Relaxed point defects in Ba6Lu2Al4O15 (P2/c)

Each is one defect in a periodic cell, named by the atoms that it adds and removes. Nearby atoms may have rearranged, and its site needn't be the most stable one. Unless it was free, the lattice is the bulk crystal's, which may come from another functional.

Lu in place of one O atom (Al16Ba24Lu9O59, charge +5), loosely relaxed in r2SCAN:
108
Lattice="7.7887 -5.8698 -0.0074 7.7887 5.8698 -0.0074 -0.5234 0 18.2741" pbc="T T T"
O 5.912 -2.929 0.042
O 5.901 -0.048 0.01
Al 1.961 1.449 1.025
Al 9.753 1.397 1.074
Ba 11.653 -1.528 1.55
Ba 3.884 -1.534 1.579
Lu 13.606 1.415 1.634
Ba 7.965 -1.49 1.721
Lu 5.784 1.445 1.67
O 11.387 1.408 1.707
O 3.575 1.474 1.717
Ba 8.01 4.403 1.663
O 8.151 -4.375 1.789
O 8.133 1.498 1.806
O 13.659 -0.253 3.004
O 5.834 -0.226 3.055
O 5.61 -3.049 3.32
O 2.3 -1.057 3.442
O 10.073 -0.995 3.45
O 5.599 2.829 3.352
Al 5.956 -1.569 4.217
Al 5.97 4.316 4.213
Ba 7.67 -4.545 4.565
O 7.664 -1.759 4.557
Ba 3.772 1.075 4.571
Ba 11.562 1.078 4.563
Ba 7.664 1.327 4.573
O 7.673 4.111 4.574
Al 9.365 -1.554 4.922
Al 9.38 4.304 4.918
O 5.249 -1.059 5.701
O 13.054 -0.99 5.678
O 9.735 -3.039 5.785
O 9.726 2.823 5.813
O 9.465 -0.251 6.121
O 1.713 -0.224 6.09
O 7.205 -4.366 7.331
O 7.184 1.497 7.348
O 11.737 1.413 7.42
O 3.975 1.479 7.418
Ba 7.37 4.383 7.414
Ba 7.328 -1.464 7.473
Lu 1.769 1.449 7.478
Lu 9.517 1.42 7.49
Ba 3.664 -1.528 7.562
Ba 11.472 -1.525 7.574
Al 5.584 1.447 8.119
Al 13.372 1.398 8.051
O 1.647 -0.046 9.134
O 9.424 2.946 9.089
O 5.552 -3.052 9.158
O 9.621 -2.911 9.244
O 5.556 0.004 9.158
O 13.405 -0.023 9.161
O 9.628 -0.073 9.29
O 5.558 2.83 9.292
Al 9.428 4.369 10.144
Al 9.392 -1.503 10.325
Ba 7.633 -4.384 10.376
Ba 11.34 1.546 10.448
Ba 3.555 1.352 10.535
Ba 7.643 1.391 10.55
Lu 5.511 -1.515 10.691
O 7.7 -1.525 10.803
Lu 5.809 4.403 10.766
O 3.217 -1.493 10.971
O 7.889 4.352 11.028
O 10.404 -1.592 11.854
O 5.554 0.021 12.286
O 13.443 0.142 12.252
O 5.506 -2.971 12.38
O 5.266 2.973 12.487
O 9.165 1.477 12.608
O 8.056 -4.325 13.051
Al 6.266 -4.321 13.178
Al 5.391 1.4 13.265
Ba 7.63 -1.412 13.442
Lu 11.295 -2.347 13.699
Ba 3.51 -1.529 13.709
Ba 11.301 0.616 13.689
O 3.513 1.351 13.715
Ba 7.181 4.455 13.963
Al 1.629 1.394 14.149
Al 8.55 1.549 14.226
O 6.76 1.543 14.35
O 5.654 -4.425 14.795
O 9.544 -2.906 14.925
O 9.308 2.889 15.04
O 1.469 0.01 15.12
O 9.166 0.131 15.13
O 12.183 -1.603 15.561
O 3.807 -1.493 16.446
O 6.924 -1.516 16.38
Lu 9.008 -1.467 16.639
O 7.108 4.339 16.599
Lu 9.3 4.35 16.718
Ba 7.172 -4.483 16.856
Ba 3.467 1.355 16.885
Ba 11.261 1.539 16.939
Ba 7.173 1.487 17.027
Al 5.42 4.362 17.089
Al 5.384 -1.502 17.265
O 9.25 -3.035 18.121
O 12.975 -0.076 18.111
O 9.195 -0.02 18.232
O 5.195 2.954 18.17
O 1.467 0.008 18.256
O 9.259 2.816 18.251

Lu in place of one O atom (Al16Ba24Lu9O59, charge -1), loosely relaxed in r2SCAN:
108
Lattice="7.7887 -5.8698 -0.0074 7.7887 5.8698 -0.0074 -0.5234 0 18.2741" pbc="T T T"
O 5.955 -0.067 0.049
O 9.653 2.845 0.01
O 5.954 -2.921 0.075
O 1.814 -0.024 0.085
O 5.912 2.95 0.104
Al 9.647 -4.43 1.071
Al 9.7 1.414 1.051
Ba 3.84 -1.564 1.509
Ba 11.621 -1.541 1.477
Ba 7.949 -1.487 1.639
Lu 13.6 1.409 1.595
Ba 7.94 4.372 1.632
O 3.537 1.446 1.691
Lu 5.811 1.426 1.658
O 11.34 1.439 1.722
O 8.113 -4.37 1.948
O 8.144 1.465 1.924
O 13.586 -0.264 3.022
O 5.78 -0.248 3.063
O 5.578 -3.067 3.351
O 10.103 -1.079 3.422
O 2.294 -1.044 3.429
O 5.572 2.799 3.387
Al 5.93 -1.579 4.218
Al 5.933 4.304 4.221
O 7.649 -1.714 4.545
Ba 11.552 1.061 4.548
Ba 7.644 -4.55 4.57
Ba 3.749 1.062 4.581
Ba 7.636 1.324 4.576
O 7.648 4.147 4.558
Al 9.363 -1.562 4.9
Al 9.363 4.315 4.901
O 9.717 -3.053 5.745
O 5.197 -1.082 5.692
O 12.998 -1.03 5.681
O 9.736 2.809 5.71
O 9.498 -0.216 6.045
O 1.708 -0.234 6.083
O 7.179 -4.331 7.174
O 7.132 1.57 7.205
O 3.954 1.479 7.376
O 11.765 1.48 7.433
Lu 9.5 -4.402 7.509
Ba 7.351 -1.439 7.495
Lu 9.49 1.48 7.461
Ba 7.361 4.413 7.515
Ba 3.665 -1.457 7.674
Ba 11.459 -1.488 7.651
Al 5.649 -4.405 8.06
Al 5.572 1.472 8.092
O 9.378 -2.846 9.031
O 9.348 0.02 9.047
O 9.381 3.023 9.013
O 5.691 -2.981 9.13
O 1.539 0.001 9.127
O 5.67 0.018 9.07
O 13.506 0.017 9.079
O 5.602 2.855 9.197
Al 9.424 -1.427 10.113
Al 9.397 4.43 10.177
Ba 11.411 1.62 10.424
O 11.135 -1.264 10.609
O 3.324 -1.497 10.692
Lu 5.57 -1.41 10.699
Ba 7.687 1.485 10.667
Lu 5.563 4.405 10.697
Ba 7.701 -4.367 10.76
O 7.827 -1.33 10.886
Ba 3.432 1.488 10.858
O 7.766 4.248 10.893
O 13.378 0.211 12.133
O 5.509 -2.91 12.282
O 5.452 0.072 12.279
O 5.124 2.897 12.533
O 9.998 1.754 12.596
Ba 11.105 -0.459 13.162
Al 5.793 -4.31 13.282
Al 5.749 1.414 13.318
O 7.445 1.578 13.481
Ba 7.586 -1.561 13.59
O 7.503 -4.325 13.66
Ba 3.483 -1.525 13.678
Ba 7.343 4.51 13.697
Al 1.527 1.345 13.929
Al 9.067 1.614 14.053
Lu 3.733 2.939 14.412
O 12.712 1.434 14.753
O 5.116 1.446 14.96
O 9.291 0.156 15.068
O 9.393 -3.075 15.197
O 9.296 2.917 15.151
O 1.406 0.077 15.261
O 6.936 -1.506 16.396
Ba 7.138 -4.43 16.498
O 11.502 -1.73 16.476
O 6.93 4.326 16.489
O 3.72 -1.504 16.645
Lu 9.207 -1.512 16.644
Ba 7.14 1.435 16.696
Lu 9.157 4.381 16.699
Ba 11.207 1.491 16.765
Ba 3.34 1.219 17.001
Al 5.333 4.329 17.234
Al 5.388 -1.509 17.27
O 13.071 -0.065 18.225
O 9.106 -3.014 18.262
O 9.14 -0.01 18.263

Lu in place of one O atom (Al16Ba24Lu9O59, charge -3, atomic moments summing to 0.9 μB), loosely relaxed in r2SCAN:
108
Lattice="7.7887 -5.8698 -0.0074 7.7887 5.8698 -0.0074 -0.5234 0 18.2741" pbc="T T T"
O 5.899 -2.942 0.016
O 6.012 -0.089 0.005
O 1.862 -0.019 0.129
O 5.906 2.939 0.08
Al 9.696 1.407 1.055
Al 9.667 -4.384 1.271
Ba 3.861 -1.534 1.507
O 3.718 1.312 1.492
O 7.878 -4.584 1.615
Lu 5.867 1.399 1.631
Lu 13.511 1.367 1.554
Ba 7.919 4.399 1.622
Ba 7.957 -1.57 1.673
Ba 11.524 -1.599 1.65
O 11.304 1.493 1.738
O 8.131 1.47 1.874
O 5.799 -0.216 3.118
O 13.539 -0.248 3.059
O 5.651 -3.024 3.253
O 5.601 2.825 3.329
O 2.316 -1.104 3.419
O 10.023 -0.625 3.509
Al 5.95 -1.586 4.222
Al 5.948 4.303 4.222
Ba 7.795 -4.458 4.377
Ba 3.733 1.167 4.507
Ba 7.763 1.292 4.505
O 7.665 4.161 4.545
O 7.67 -1.682 4.56
Ba 11.652 1.161 4.626
Al 9.4 -1.506 4.88
Al 9.377 4.333 4.904
O 5.165 -1.314 5.716
O 12.965 -1.178 5.699
O 9.727 2.859 5.787
O 9.745 -2.934 5.863
O 1.714 -0.194 6.057
O 9.476 -0.209 6.121
O 7.171 -4.315 7.17
O 7.128 1.539 7.198
O 3.946 1.468 7.395
Ba 7.341 4.421 7.424
Lu 9.479 -4.382 7.49
Ba 7.373 -1.468 7.523
O 11.742 1.426 7.452
Lu 9.461 1.455 7.482
Ba 3.637 -1.447 7.648
Ba 11.415 -1.487 7.685
Al 5.633 -4.41 8.048
Al 5.571 1.474 8.083
O 9.357 3.015 9.023
O 5.594 -3.001 9.128
O 9.422 -2.866 9.088
O 1.507 -0.001 9.126
O 5.626 0.032 9.086
O 9.358 0.011 9.115
O 13.56 0.026 9.085
O 5.648 2.851 9.201
Al 9.431 -1.438 10.25
Al 9.37 4.42 10.152
O 11.243 -1.312 10.54
Ba 11.363 1.579 10.452
Ba 7.659 -4.311 10.708
O 3.261 -1.481 10.737
O 7.671 -1.475 10.702
Lu 5.508 -1.43 10.687
Ba 7.685 1.42 10.651
Lu 5.611 4.425 10.691
Ba 3.428 1.528 10.829
O 7.82 4.237 10.997
O 13.391 0.212 12.157
O 5.489 -2.9 12.316
O 5.457 0.074 12.276
O 5.15 2.913 12.566
O 10.171 1.922 12.758
Ba 11.11 -0.431 13.14
Al 5.804 -4.303 13.304
Al 5.78 1.411 13.312
O 7.486 1.579 13.428
Ba 7.63 -1.545 13.49
O 7.526 -4.324 13.605
Ba 3.49 -1.57 13.709
Ba 7.339 4.508 13.741
Al 1.497 1.341 13.962
Al 9.09 1.629 14.072
Lu 3.722 2.892 14.409
O 12.773 1.436 14.801
O 5.147 1.443 14.95
O 9.296 0.163 15.072
O 9.4 -3.071 15.153
O 9.207 2.933 15.195
O 1.379 0.07 15.259
O 11.518 -1.776 16.367
O 6.947 -1.539 16.359
O 6.888 4.365 16.493
O 3.728 -1.494 16.586
Ba 7.149 -4.449 16.688
Lu 9.205 -1.525 16.652
Ba 7.156 1.434 16.723
Lu 9.155 4.409 16.749
Ba 11.189 1.488 16.763
Ba 3.34 1.252 17.088
Al 5.394 -1.521 17.238
Al 5.282 4.315 17.24
O 12.911 -0.088 18.185
O 9.127 -3.036 18.251
O 9.154 -0.019 18.254
O 9.116 2.832 18.262

Lu in place of one O atom (Al16Ba24Lu9O59, charge +2, atomic moments summing to 0.4 μB), relaxed in r2SCAN:
108
Lattice="7.7887 -5.8698 -0.0074 7.7887 5.8698 -0.0074 -0.5234 0 18.2741" pbc="T T T"
O 5.98 -2.959 0.044
O 5.99 -0.089 0.041
O 1.78 -0.026 0.029
O 5.862 2.915 0.033
Al 9.692 1.392 1.024
Al 9.64 -4.447 1.066
Ba 3.851 -1.589 1.539
Ba 11.631 -1.554 1.517
Lu 13.601 1.397 1.598
Ba 7.952 -1.506 1.684
O 3.541 1.413 1.656
Lu 5.838 1.417 1.665
O 11.34 1.432 1.669
Ba 7.951 4.36 1.667
O 8.109 -4.383 1.932
O 8.142 1.462 1.9
O 13.587 -0.267 3.009
O 5.784 -0.248 3.053
O 5.576 -3.059 3.326
O 10.098 -1.063 3.423
O 2.287 -1.031 3.418
O 5.575 2.809 3.361
Al 5.929 -1.577 4.212
Al 5.935 4.307 4.214
Ba 11.543 1.077 4.532
Ba 7.634 -4.544 4.57
O 7.647 -1.722 4.551
Ba 3.75 1.072 4.561
Ba 7.637 1.329 4.575
O 7.65 4.146 4.556
Al 9.361 -1.552 4.901
Al 9.366 4.325 4.894
O 5.204 -1.067 5.687
O 13.011 -1.013 5.675
O 9.741 2.827 5.719
O 9.729 -3.036 5.755
O 1.709 -0.227 6.088
O 9.489 -0.21 6.057
O 7.18 -4.315 7.213
O 7.14 1.589 7.23
O 3.96 1.506 7.434
Lu 9.483 1.492 7.446
Lu 9.506 -4.385 7.485
Ba 7.339 -1.431 7.464
O 11.755 1.493 7.454
Ba 7.354 4.426 7.453
Ba 3.668 -1.461 7.623
Ba 11.457 -1.477 7.601
Al 5.633 -4.397 8.063
Al 5.593 1.482 8.11
O 9.412 -2.841 9.049
O 9.374 3.045 9.017
O 5.656 0.023 9.098
O 9.366 0.049 9.073
O 13.504 0.025 9.098
O 5.679 -2.998 9.186
O 1.572 0.049 9.166
O 5.617 2.835 9.284
Al 1.617 -1.431 10.145
Al 9.444 -1.401 10.088
Ba 11.36 1.629 10.415
Ba 7.656 -4.33 10.636
Lu 5.553 -1.41 10.706
Lu 13.359 -1.407 10.684
O 11.117 -1.304 10.714
Ba 3.515 1.517 10.678
Ba 7.698 1.478 10.659
O 3.274 -1.438 10.814
O 7.885 -1.409 10.946
O 7.851 4.341 11.018
O 13.396 0.265 12.119
O 5.524 0.203 12.175
O 5.48 -2.806 12.396
O 9.802 1.515 12.524
O 5.116 3.041 12.753
Al 5.813 -4.269 13.272
Ba 11.201 -0.374 13.264
Al 5.707 1.447 13.338
O 7.524 -4.275 13.584
Ba 7.601 -1.494 13.577
Ba 7.381 4.48 13.688
Ba 3.582 -1.428 13.81
O 7.345 1.655 13.761
Al 1.428 1.344 13.989
Al 9.038 1.588 14.084
Lu 3.655 2.88 14.457
O 12.749 1.335 14.737
O 4.838 1.194 14.855
O 9.427 2.964 15.038
O 9.288 0.141 15.099
O 9.436 -3.17 15.228
O 1.425 0.01 15.172
O 11.639 -1.694 16.208
O 6.924 -1.539 16.332
O 6.908 4.267 16.361
Ba 7.118 -4.467 16.589
O 3.733 -1.515 16.642
Lu 9.145 -1.52 16.658
Ba 7.102 1.409 16.699
Lu 9.166 4.339 16.692
Ba 11.215 1.482 16.789
Ba 3.371 1.195 17.12
Al 5.357 4.312 17.204
Al 5.401 -1.532 17.279
O 9.121 -3.028 18.238
O 13.085 -0.091 18.188
O 9.138 -0.041 18.233
O 9.099 2.799 18.213

Lu in place of one O atom (Al16Ba24Lu9O59, charge +4, atomic moments summing to 0.5 μB), loosely relaxed in r2SCAN:
108
Lattice="7.7887 -5.8698 -0.0074 7.7887 5.8698 -0.0074 -0.5234 0 18.2741" pbc="T T T"
O 5.777 2.972 0.024
O 5.815 -2.863 0.091
O 5.814 -0.045 0.137
O 13.613 -0.077 0.161
Al 9.66 -4.348 0.816
Al 9.665 1.449 1.005
Ba 3.727 -1.504 1.283
Ba 7.827 4.289 1.293
Ba 11.475 -1.472 1.39
Ba 7.832 -1.421 1.512
Lu 5.696 1.533 1.638
Lu 5.833 -4.34 1.653
O 8.088 -4.317 1.664
O 11.267 1.437 1.84
O 8.057 1.507 1.807
O 3.345 1.53 1.854
O 5.793 3.392 3.043
O 5.654 -2.665 3.192
O 9.809 -1.14 3.437
O 5.655 0.193 3.458
O 14.008 0.504 3.741
Ba 1.537 0.954 3.79
O 3.225 -1.26 3.983
Al 5.002 -1.291 4.126
O 8.13 4.317 4.147
Al 6.365 4.637 4.192
Ba 7.848 1.375 4.416
Ba 11.374 0.868 4.546
Lu 6.565 -3.528 5.042
Al 9.272 -1.653 4.978
Ba 4.468 2.085 5.047
Al 9.66 4.203 5.044
O 13.229 -1.481 5.647
O 9.76 -3.146 5.705
O 5.528 -1.832 5.722
O 9.751 2.654 5.769
O 9.377 -0.315 6.082
O 1.789 -0.334 6.187
O 7.018 -4.285 7.012
O 7.043 1.5 7.09
O 11.737 1.36 7.411
Lu 1.726 1.411 7.529
O 3.976 1.474 7.526
Lu 9.451 1.429 7.561
Ba 7.393 4.399 7.574
Ba 3.732 -1.51 7.766
Ba 7.388 -1.407 7.771
Ba 11.511 -1.428 7.815
Al 13.373 1.453 8.116
Al 5.64 1.473 8.194
O 9.376 -2.85 8.997
O 9.372 3.022 9
O 1.53 0.003 9.14
O 13.529 0.001 9.102
O 5.66 -3.01 9.196
O 5.694 0.012 9.174
O 9.348 -0.015 9.152
O 5.71 2.893 9.226
Al 9.431 -1.478 10.173
Al 9.408 4.413 10.151
O 3.293 -1.482 10.742
O 11.106 -1.481 10.739
Ba 3.582 1.502 10.661
Ba 11.365 1.493 10.661
Ba 7.696 -4.424 10.834
Lu 5.54 -1.478 10.811
Lu 5.589 4.411 10.799
Ba 7.702 1.461 10.861
O 7.879 -1.563 11.028
O 7.896 4.318 11.07
O 5.524 0.215 12.177
O 13.309 0.228 12.17
O 5.258 -2.837 12.51
O 5.274 3.033 12.496
O 9.815 1.041 12.562
O 2.026 1.051 12.57
Al 5.651 1.543 13.346
Al 5.642 -4.325 13.358
O 7.354 -4.136 13.695
Ba 7.333 -1.334 13.717
Ba 3.444 -1.084 13.663
Ba 11.236 -1.084 13.661
O 7.362 1.74 13.682
Ba 7.319 4.533 13.729
Al 9.065 -4.313 14.028
Al 9.071 1.564 14.026
O 4.966 0.993 14.828
O 12.74 1.006 14.837
O 9.432 -2.828 14.891
O 9.438 3.046 14.891
O 1.393 0.228 15.206
O 9.186 0.254 15.201
O 6.85 -1.482 16.436
O 11.436 -1.408 16.55
O 6.861 4.382 16.485
Ba 7.021 -4.403 16.573
O 3.656 -1.452 16.597
Lu 9.19 -1.417 16.571
Ba 7.038 1.443 16.602
Ba 3.384 1.532 16.646
Lu 9.209 4.418 16.566
Ba 11.159 1.499 16.713
Al 13.043 -1.438 17.242
Al 5.288 -1.438 17.26
O 9.146 -2.924 18.115
O 1.363 0.017 18.22
O 9.142 2.886 18.216
O 9.097 0.022 18.255

Lu in place of one Ba atom (Al16Ba23Lu9O60, charge +1), loosely relaxed in r2SCAN:
108
Lattice="7.7887 -5.8698 -0.0074 7.7887 5.8698 -0.0074 -0.5234 0 18.2741" pbc="T T T"
O 5.964 -2.853 0.058
O 5.948 3.024 0.063
Al 9.694 -4.4 0.978
Al 9.688 1.478 0.989
Ba 3.859 -1.489 1.459
Ba 11.634 -1.481 1.464
Lu 5.827 -4.395 1.608
Ba 7.976 -1.44 1.64
O 3.559 1.475 1.629
Lu 5.82 1.478 1.611
O 11.347 1.491 1.623
Ba 7.977 4.435 1.625
O 8.168 -4.338 1.893
O 8.163 1.559 1.912
O 5.801 -0.209 3.03
O 13.589 -0.213 3.013
O 5.581 -3.034 3.346
O 2.332 -1.076 3.426
O 10.122 -1.044 3.445
O 5.574 2.838 3.354
Al 5.932 -1.539 4.197
Al 5.93 4.338 4.196
O 7.65 -1.69 4.546
Ba 3.738 1.097 4.541
Ba 11.528 1.105 4.532
Ba 7.65 -4.512 4.567
Ba 7.611 1.356 4.595
O 7.648 4.178 4.554
Al 9.362 -1.539 4.911
Al 9.37 4.318 4.892
O 5.202 -1.047 5.679
O 12.995 -1.016 5.668
O 9.708 -3.028 5.777
O 9.693 2.829 5.775
O 1.712 -0.225 6.075
O 9.475 -0.217 6.095
O 7.16 -4.339 7.242
O 3.981 1.495 7.385
O 7.121 1.61 7.354
Ba 7.367 4.419 7.431
Ba 7.336 -1.487 7.477
Lu 1.769 1.448 7.529
Lu 9.498 1.462 7.514
O 11.752 1.492 7.461
Ba 3.668 -1.503 7.626
Ba 11.461 -1.52 7.605
Al 13.402 1.438 8.108
Al 5.546 1.417 8.19
O 9.402 -2.902 9.08
O 5.646 -0.108 9.055
O 13.447 -0.064 9.079
O 1.569 -0.034 9.109
O 9.341 2.992 9.065
O 9.476 -0.031 9.163
O 5.668 -3.062 9.268
O 5.422 2.665 9.496
Al 9.412 4.413 10.139
Al 9.427 -1.493 10.162
Ba 11.358 1.525 10.606
Ba 7.755 -4.375 10.694
Lu 5.464 -1.44 10.727
Ba 7.705 1.398 10.717
Lu 5.649 4.475 10.75
O 11.046 -1.714 10.91
O 3.233 -1.566 10.867
O 7.855 -1.482 11.012
O 7.859 4.362 11.048
Lu 3.8 1.963 11.057
O 5.302 0.411 12.003
O 13.281 0.241 12.148
O 5.371 -2.765 12.532
O 2.31 1.408 12.463
O 5.171 3.024 12.495
O 9.848 1.009 12.562
Al 5.74 -4.296 13.304
Al 5.655 1.539 13.339
O 7.498 -4.236 13.493
O 7.375 1.694 13.577
Ba 7.423 -1.345 13.673
Ba 3.526 -1.137 13.697
Ba 11.291 -0.998 13.743
Ba 7.36 4.551 13.741
Al 9.194 -4.27 13.951
Al 9.085 1.557 14.007
O 4.987 0.974 14.812
O 12.849 1.096 14.809
O 9.428 3.063 14.837
O 9.434 -2.804 14.881
O 1.529 0.209 15.057
O 9.226 0.254 15.202
O 6.916 -1.526 16.324
O 6.917 4.349 16.331
Ba 7.127 -4.393 16.613
Lu 1.474 -1.451 16.616
O 3.728 -1.481 16.574
O 11.521 -1.454 16.557
Lu 9.24 -1.442 16.641
Ba 7.099 1.459 16.64
Ba 3.439 1.51 16.774
Ba 11.238 1.509 16.768
Al 5.385 -1.446 17.236
Al 13.171 -1.437 17.235
O 9.118 2.874 18.139
O 9.123 -2.989 18.16
O 1.319 0.04 18.198
O 5.438 0.013 18.249
O 9.09 0.024 18.246
O 13.235 0.021 18.237

Al in place of one O atom (Al17Ba24Lu8O59, charge +1), loosely relaxed in r2SCAN:
108
Lattice="7.7887 -5.8698 -0.0074 7.7887 5.8698 -0.0074 -0.5234 0 18.2741" pbc="T T T"
O 1.821 0.013 0.036
O 6.036 0.009 0.04
O 13.731 0.012 0.01
O 6.033 -2.861 0.129
O 5.916 3.011 0.093
Al 9.683 -4.403 1.03
Al 9.682 1.452 1.034
Ba 3.853 -1.498 1.48
Ba 11.632 -1.484 1.488
Lu 5.839 -4.398 1.635
Lu 5.831 1.476 1.628
Ba 7.965 4.424 1.642
Ba 7.977 -1.439 1.668
O 3.555 1.497 1.674
O 11.353 1.472 1.651
O 8.155 1.53 1.941
O 8.168 -4.318 1.956
O 5.791 -0.2 3.045
O 13.578 -0.2 3.041
O 5.566 -3.023 3.382
O 2.308 -1.049 3.407
O 10.098 -0.98 3.417
O 5.572 2.848 3.373
Al 5.93 -1.519 4.206
Al 5.92 4.348 4.205
Ba 3.738 1.115 4.483
Ba 11.527 1.122 4.509
Ba 7.624 1.367 4.548
Ba 7.617 -4.488 4.553
O 7.646 -1.671 4.559
O 7.636 4.202 4.571
Al 9.363 -1.503 4.88
Al 9.359 4.36 4.878
O 9.751 -2.997 5.698
O 5.217 -0.986 5.684
O 12.981 -1.01 5.677
O 9.724 2.884 5.756
O 1.716 -0.157 6.025
O 9.488 -0.198 6.07
O 7.114 -4.261 7.219
O 7.144 1.574 7.197
Lu 9.501 -4.319 7.412
O 11.722 1.501 7.432
Ba 7.284 4.485 7.364
Ba 3.681 -1.452 7.535
Ba 7.327 -1.396 7.46
Lu 9.472 1.485 7.451
O 3.965 1.565 7.507
Ba 11.444 -1.432 7.606
Al 5.57 -4.351 8.101
Al 5.635 1.528 8.121
O 1.485 0.055 8.937
O 9.365 -2.823 9.022
O 9.318 3.015 8.991
O 9.369 0.06 9.12
O 5.571 -2.92 9.175
O 5.663 0.083 9.153
O 13.452 0.089 9.169
O 5.73 2.931 9.236
Al 1.569 -1.381 9.858
Al 9.414 -1.408 10.099
Ba 7.594 -4.306 10.617
Ba 3.625 1.588 10.571
Lu 5.583 -1.397 10.746
Ba 11.331 1.525 10.662
O 11.074 -1.453 10.757
Lu 13.261 -1.412 10.764
O 3.081 -1.229 10.817
Ba 7.701 1.48 10.809
O 7.848 -1.459 10.954
O 8.136 4.625 11.132
Al 1.897 -0.936 12.233
O 5.527 0.156 12.24
O 5.428 -2.907 12.314
O 13.254 0.138 12.28
O 5.334 2.967 12.421
O 9.832 0.92 12.598
Al 5.763 -4.324 13.301
Al 5.676 1.5 13.368
O 7.503 -4.315 13.546
Ba 7.581 -1.39 13.623
Ba 11.277 -1.129 13.739
O 7.415 1.693 13.676
Ba 7.241 4.42 13.898
Al 9.233 -4.458 13.965
Al 9.133 1.524 14.072
Ba 4 -1.523 14.27
O 12.756 1.519 14.821
O 9.455 -2.933 14.919
O 4.998 1.102 14.898
O 9.476 2.887 15.13
O 9.252 0.135 15.187
O 1.503 0.177 15.26
O 6.864 -1.527 16.293
O 6.908 4.368 16.437
Ba 7.132 -4.382 16.609
Lu 9.226 -1.485 16.641
O 11.521 -1.444 16.562
Ba 7.125 1.445 16.649
Lu 9.218 4.404 16.701
O 3.72 -1.475 16.817
Ba 3.409 1.487 16.812
Ba 11.191 1.459 16.857
Al 5.426 -1.455 17.344
Al 13.148 -1.448 17.291
O 9.107 -3.001 18.194
O 9.104 2.875 18.249
O 9.096 0.004 18.262

Al in place of one O atom (Al17Ba24Lu8O59, charge +3), loosely relaxed in r2SCAN:
108
Lattice="7.7887 -5.8698 -0.0074 7.7887 5.8698 -0.0074 -0.5234 0 18.2741" pbc="T T T"
O 13.731 -0.062 0.046
O 1.841 -0.028 0.005
O 5.871 -0.022 0.014
O 9.608 0.008 0.017
O 5.901 2.965 0.011
O 9.421 2.818 0.151
Al 9.632 -4.421 0.96
Al 9.762 1.372 1.145
Ba 7.818 -1.6 1.227
Ba 3.783 -1.493 1.441
Ba 11.593 -1.43 1.364
Lu 5.84 -4.381 1.578
Lu 5.536 1.51 1.554
O 11.438 1.534 1.635
Ba 7.873 4.463 1.616
O 3.442 1.512 1.72
O 8.113 -4.409 1.86
O 8.806 0.943 2.636
O 5.759 3.134 3.042
O 5.862 -2.759 3.148
O 5.592 0.059 3.107
O 13.393 0.133 3.281
O 9.92 -1.689 3.376
O 2.162 -1.331 3.488
Al 8.774 -0.411 3.831
Al 13.51 -1.354 4.139
Al 6.183 -1.283 4.067
Ba 7.702 -4.279 4.537
Ba 11.518 1.933 4.45
Ba 3.624 0.977 4.555
Ba 7.144 1.791 4.853
O 7.334 4.5 4.884
Al 10.477 -1.66 5.047
Al 9.125 4.418 4.99
O 12.208 -1.651 5.275
O 9.664 -0.06 5.413
O 5.383 -1.274 5.615
O 9.435 2.942 5.878
O 9.691 -2.882 5.985
O 1.751 -0.106 6.029
O 7.189 -4.404 7.209
O 11.806 1.437 7.321
O 4.047 1.443 7.399
O 7.224 1.457 7.355
Ba 7.437 -1.507 7.493
Lu 9.547 1.463 7.489
Lu 1.734 1.455 7.568
Ba 3.755 -1.46 7.661
Ba 7.483 4.426 7.731
Ba 11.576 -1.543 7.903
Al 5.643 -4.422 8.096
Al 5.645 1.418 8.183
O 9.419 -0.117 8.983
O 9.473 2.948 9.037
O 9.433 -2.927 9.119
O 1.618 -0.072 9.124
O 13.467 -0.001 9.138
O 5.681 -2.999 9.155
O 5.677 -0.042 9.152
O 5.666 2.859 9.23
Al 9.444 -1.482 10.155
Al 9.486 4.36 10.166
Ba 3.595 1.445 10.705
Ba 11.419 1.49 10.654
Ba 7.71 -4.434 10.811
O 3.328 -1.513 10.828
Lu 5.583 -1.496 10.765
O 11.104 -1.455 10.788
Ba 7.726 1.402 10.787
Lu 5.582 4.378 10.834
O 7.915 -1.515 11.041
O 7.905 4.282 10.985
O 5.554 0.179 12.18
O 13.354 0.177 12.21
O 5.336 -2.88 12.474
O 5.298 2.996 12.514
O 2.011 0.951 12.589
O 9.856 1.077 12.561
Al 5.672 -4.35 13.369
Al 5.677 1.497 13.356
O 7.38 -4.185 13.732
Ba 7.369 -1.374 13.709
Ba 3.484 -1.164 13.709
Ba 11.281 -1.087 13.69
O 7.391 1.681 13.684
Ba 7.42 4.481 13.69
Al 9.1 1.52 14.044
Al 9.092 -4.378 14.057
O 4.96 0.952 14.828
O 12.694 1.064 14.836
O 9.476 -2.881 14.902
O 9.427 2.975 14.976
O 1.419 0.163 15.243
O 9.231 0.175 15.184
O 6.871 4.343 16.341
O 6.871 -1.505 16.398
Ba 7.04 -4.447 16.564
O 3.613 -1.485 16.612
Lu 9.234 -1.474 16.583
O 11.465 -1.455 16.614
Ba 7.068 1.436 16.591
Ba 3.368 1.472 16.685
Lu 9.155 4.374 16.666
Ba 11.151 1.497 16.763
Al 13.131 -1.47 17.226
Al 5.274 -1.447 17.192
O 9.092 -3.026 18.138
O 5.336 -2.892 18.25
